Relaxed point defects in Sb7F3O6 (R3m)

Each is one defect in a periodic cell, named by the atoms that it adds and removes. Nearby atoms may have rearranged, and its site needn't be the most stable one. Unless it was free, the lattice is the bulk crystal's, which may come from another functional.

One Sb vacancy (F12O24Sb27, net moment 1 μB), relaxed in r2SCAN+rVV10:
63
Lattice="0 8.9444 6.3165 7.7461 -4.4722 6.3165 15.4922 8.9444 6.3165" pbc="T T T"
Sb 1.477 0.868 1.047
Sb 5.91 -0.969 4.034
Sb 7.74 2.095 4.056
Sb 5.626 5.559 4.177
Sb 9.846 5.561 4.175
Sb 1.978 5.667 4.198
F 5.356 3.129 5.328
F 10.117 3.126 5.329
F 7.736 6.644 5.277
O 6.298 -0.831 5.94
O 9.174 -0.832 5.942
O 7.737 1.676 5.971
O 2.383 5.843 6.097
O 5.263 5.811 6.086
O 10.208 5.811 6.085
O 13.088 5.843 6.096
O 3.886 8.325 6.166
O 11.584 8.325 6.166
Sb 7.738 9.677 6.877
Sb 7.736 -0.001 6.976
Sb 3.83 6.636 7.134
Sb 11.641 6.636 7.134
Sb 11.596 0.474 7.39
Sb 13.104 3.048 7.435
Sb 5.333 3.065 7.367
Sb 10.14 3.063 7.368
Sb 7.736 6.795 7.384
Sb 15.481 7.239 7.436
Sb 13.993 9.812 7.363
O 7.735 7.341 9.77
O 6.318 9.801 9.787
O 9.159 9.798 9.789
O 11.523 0.595 9.893
O 10.196 3.046 9.947
O 15.482 7.372 9.943
O 14.086 9.791 9.937
O 16.876 9.792 9.936
O 12.984 2.976 9.955
O 17.981 2.976 9.955
Sb 9.562 7.97 10.352
Sb 13.644 7.954 10.522
Sb 17.319 7.954 10.52
Sb 13.493 14.613 10.514
Sb 11.607 4.292 10.583
Sb 19.357 4.293 10.583
Sb 15.481 11.079 10.559
F 9.36 5.313 11.641
F 21.602 5.312 11.641
F 11.678 9.315 11.633
F 19.289 9.319 11.631
F 13.245 12.066 11.694
F 17.719 12.068 11.693
F 15.482 16.06 11.683
F 14.126 5.156 11.79
F 16.837 5.155 11.786
O 14.051 8.042 12.428
O 16.915 8.043 12.427
O 15.482 10.565 12.44
Sb 15.483 8.897 13.451
Sb 19.369 9.42 13.705
Sb 17.861 11.994 13.75
O 19.441 9.54 16.208
O 20.768 11.991 16.264
